Relaxed structures from a DFT study of the step EtSH → SEt* + H* (EtSH dissociates at a bond to H) on bare Co(0001)

They can include metastable forms, forms that only their symmetry keeps from distorting, and reference structures, such as a clean host or a free molecule. Many lattices were held, and may come from another functional. Learned potentials proposed many of the starting structures, and made any amorphous part.

A slab (2 C, 64 Co, 6 H and 1 S atoms, net moment 114.5 μB), relaxed in r2SCAN+rVV10 with the first 32 atoms held:
73
Lattice="9.8533 0 0 -4.9267 8.5332 0 0 0 20" pbc="T T F"
Co 0 1.422 4.75
Co 2.463 1.422 4.75
Co 4.927 1.422 4.75
Co 7.39 1.422 4.75
Co -1.232 3.555 4.75
Co 1.232 3.555 4.75
Co 3.695 3.555 4.75
Co 6.158 3.555 4.75
Co -2.463 5.689 4.75
Co 0 5.689 4.75
Co 2.463 5.689 4.75
Co 4.927 5.689 4.75
Co -3.695 7.822 4.75
Co -1.232 7.822 4.75
Co 1.232 7.822 4.75
Co 3.695 7.822 4.75
Co 1.232 0.711 6.751
Co 3.695 0.711 6.751
Co 6.158 0.711 6.751
Co 8.622 0.711 6.751
Co 0 2.844 6.751
Co 2.463 2.844 6.751
Co 4.927 2.844 6.751
Co 7.39 2.844 6.751
Co -1.232 4.978 6.751
Co 1.232 4.978 6.751
Co 3.695 4.978 6.751
Co 6.158 4.978 6.751
Co -2.463 7.111 6.751
Co 0 7.111 6.751
Co 2.463 7.111 6.751
Co 4.927 7.111 6.751
Co -0.025 1.436 8.809
Co 2.432 1.434 8.801
Co 4.896 1.435 8.806
Co 7.364 1.437 8.806
Co -1.263 3.577 8.804
Co 1.203 3.574 8.803
Co 3.673 3.568 8.795
Co 6.131 3.574 8.804
Co -2.495 5.715 8.818
Co -0.032 5.707 8.813
Co 2.432 5.704 8.803
Co 4.901 5.711 8.805
Co -1.271 7.837 8.82
Co 1.197 7.838 8.804
Co 3.673 7.835 8.814
Co -3.725 7.839 8.869
Co 3.685 0.744 10.727
Co 6.135 0.713 10.727
Co 8.587 0.731 10.727
Co -0.027 2.873 10.718
Co 2.443 2.876 10.719
Co 4.906 2.856 10.728
Co 7.376 2.861 10.728
Co 1.216 4.987 10.735
Co 3.658 4.977 10.72
Co 6.127 4.965 10.723
Co 2.426 7.12 10.719
Co 1.227 0.809 10.797
Co -1.253 4.981 10.758
Co -0.013 7.125 10.757
Co 4.849 7.063 10.808
Co -2.459 7.107 10.854
H -1.219 6.391 11.774
S -3.797 7.934 12.46
H -1.033 8.522 13.483
H 2.802 1.254 14.073
C -2.969 7.797 14.109
C 3.121 0.22 14.224
H -2.67 6.751 14.195
H -3.757 8.01 14.835
H 3.57 0.137 15.219

A slab (2 C, 64 Co, 6 H and 1 S atoms, net moment 103.9 μB), relaxed in rev-vdW-DF2 with the first 32 atoms held:
73
Lattice="9.8533 0 0 -4.9267 8.5332 0 0 0 20" pbc="T T F"
Co 0 1.422 4.75
Co 2.463 1.422 4.75
Co 4.927 1.422 4.75
Co 7.39 1.422 4.75
Co -1.232 3.555 4.75
Co 1.232 3.555 4.75
Co 3.695 3.555 4.75
Co 6.158 3.555 4.75
Co -2.463 5.689 4.75
Co 0 5.689 4.75
Co 2.463 5.689 4.75
Co 4.927 5.689 4.75
Co -3.695 7.822 4.75
Co -1.232 7.822 4.75
Co 1.232 7.822 4.75
Co 3.695 7.822 4.75
Co 1.232 0.711 6.751
Co 3.695 0.711 6.751
Co 6.158 0.711 6.751
Co 8.622 0.711 6.751
Co 0 2.844 6.751
Co 2.463 2.844 6.751
Co 4.927 2.844 6.751
Co 7.39 2.844 6.751
Co -1.232 4.978 6.751
Co 1.232 4.978 6.751
Co 3.695 4.978 6.751
Co 6.158 4.978 6.751
Co -2.463 7.111 6.751
Co 0 7.111 6.751
Co 2.463 7.111 6.751
Co 4.927 7.111 6.751
Co 0.009 1.416 8.786
Co 2.469 1.412 8.78
Co 4.935 1.417 8.785
Co 7.398 1.417 8.791
Co 1.24 3.549 8.782
Co 3.704 3.55 8.779
Co -1.225 3.553 8.787
Co 6.166 3.55 8.784
Co -2.456 5.693 8.799
Co 0.006 5.685 8.79
Co 2.473 5.684 8.783
Co 4.938 5.69 8.784
Co -3.688 7.817 8.823
Co -1.233 7.813 8.801
Co 1.237 7.818 8.786
Co 3.707 7.816 8.793
Co 3.72 0.728 10.722
Co 6.16 0.706 10.731
Co 8.605 0.722 10.729
Co 4.93 2.842 10.726
Co 7.395 2.845 10.731
Co 0.001 2.855 10.723
Co 2.474 2.855 10.721
Co 6.158 4.946 10.721
Co -1.219 4.958 10.747
Co 1.243 4.97 10.726
Co 3.69 4.961 10.722
Co 0.025 7.11 10.746
Co 2.452 7.104 10.724
Co 1.244 0.795 10.77
Co -2.42 7.087 10.846
Co 4.864 7.057 10.783
H -1.174 6.367 11.77
S -3.764 7.904 12.391
H -1.14 8.416 13.736
H 2.745 1.3 14.046
C -3.211 7.925 14.167
C 2.946 0.258 14.344
H -3.032 6.867 14.416
H -4.08 8.293 14.735
H 3.256 0.251 15.403

A slab (2 C, 64 Co, 6 H and 1 S atoms, net moment 102.6 μB), relaxed in PBEsol with the first 32 atoms held:
73
Lattice="9.8533 0 0 -4.9267 8.5332 0 0 0 20" pbc="T T F"
Co 0 1.422 4.75
Co 2.463 1.422 4.75
Co 4.927 1.422 4.75
Co 7.39 1.422 4.75
Co -1.232 3.555 4.75
Co 1.232 3.555 4.75
Co 3.695 3.555 4.75
Co 6.158 3.555 4.75
Co -2.463 5.689 4.75
Co 0 5.689 4.75
Co 2.463 5.689 4.75
Co 4.927 5.689 4.75
Co -3.695 7.822 4.75
Co -1.232 7.822 4.75
Co 1.232 7.822 4.75
Co 3.695 7.822 4.75
Co 1.232 0.711 6.751
Co 3.695 0.711 6.751
Co 6.158 0.711 6.751
Co 8.622 0.711 6.751
Co 0 2.844 6.751
Co 2.463 2.844 6.751
Co 4.927 2.844 6.751
Co 7.39 2.844 6.751
Co -1.232 4.978 6.751
Co 1.232 4.978 6.751
Co 3.695 4.978 6.751
Co 6.158 4.978 6.751
Co -2.463 7.111 6.751
Co 0 7.111 6.751
Co 2.463 7.111 6.751
Co 4.927 7.111 6.751
Co 0.007 1.416 8.756
Co 2.47 1.413 8.751
Co 4.933 1.418 8.756
Co 7.397 1.418 8.763
Co 1.24 3.549 8.752
Co -1.226 3.554 8.756
Co 3.702 3.551 8.751
Co 6.164 3.551 8.754
Co -2.457 5.694 8.77
Co 0.007 5.685 8.759
Co 2.473 5.685 8.754
Co 4.937 5.69 8.755
Co -3.688 7.816 8.782
Co -1.234 7.815 8.772
Co 1.236 7.818 8.756
Co 3.705 7.818 8.761
Co 3.721 0.729 10.672
Co 6.159 0.707 10.673
Co 8.606 0.722 10.675
Co 1.24 0.798 10.71
Co 4.929 2.843 10.669
Co 7.394 2.846 10.672
Co 0.001 2.854 10.666
Co 2.474 2.853 10.666
Co 6.157 4.945 10.668
Co -1.216 4.955 10.687
Co 1.244 4.97 10.667
Co 3.691 4.963 10.666
Co 0.028 7.109 10.688
Co 2.452 7.105 10.667
Co 4.855 7.06 10.724
Co -2.411 7.083 10.791
H -1.175 6.368 11.685
S -3.766 7.888 12.262
H -1.344 8.313 13.91
H 2.624 1.283 13.966
C -3.482 8.002 14.072
C 2.699 0.257 14.365
H -3.429 6.957 14.419
H -4.393 8.472 14.477
H 2.859 0.317 15.456
